Relaxed structures from a DFT study of the gas-phase ligand exchange IrCl3 + AlH3 → IrHCl2 + AlH2Cl

They can include metastable forms and fragments. Learned potentials proposed many of the starting structures.

A free molecule (3 Cl and 1 Ir atoms, triplet), relaxed in ωB97X-D3(BJ):
4
pbc="F F F"
Ir -0.131 -0.193 -0.19
Cl 0.81 1.211 1.185
Cl -2.234 0.384 -0.129
Cl 1.555 -1.403 -0.866

A free molecule (3 Cl and 1 Ir atoms, singlet), relaxed in ωB97X-D3(BJ):
4
pbc="F F F"
Ir 0.286 0.221 -0.292
Cl -1.067 1.719 0.501
Cl -0.752 -1.283 -1.46
Cl 1.533 -0.656 1.251

A free molecule (2 Cl, 1 H and 1 Ir atoms, triplet), relaxed in ωB97X-D3(BJ):
4
pbc="F F F"
Ir -0.163 -0.218 0.107
Cl 1.022 -0.512 1.916
Cl -1.559 -0.199 -1.572
H 0.701 0.929 -0.451

A free molecule (2 Cl, 1 H and 1 Ir atoms, singlet), relaxed in ωB97X-D3(BJ):
4
pbc="F F F"
Ir -0.312 -0.022 -0.062
Cl -0.781 1.837 0.978
Cl -0.097 -1.901 -1.149
H 1.189 0.086 0.233

The products' complex (1 Al, 3 Cl, 3 H and 1 Ir atoms, triplet), relaxed in ωB97X-D3(BJ):
8
pbc="F F F"
Ir 1.016 -0.243 0.616
Cl -2.14 2.038 -0.323
Cl -1.224 -1.068 1.123
Cl 2.239 -2.014 1.17
Al -1.205 0.203 -0.704
H -1.373 -0.581 -2.045
H 0.589 0.776 -0.589
H 2.098 0.888 0.752

The products' complex (1 Al, 3 Cl, 3 H and 1 Ir atoms, triplet), relaxed in ωB97X-D3(BJ):
8
pbc="F F F"
Ir 0.482 -0.229 1.181
Cl 2.602 0.401 0.881
Cl -0.752 1.847 0.531
Cl -1.155 -1.459 2.071
Al -0.525 0.358 -1.123
H -1.842 -0.451 -1.396
H 0.603 -1.231 0.009
H 0.586 0.765 -2.155
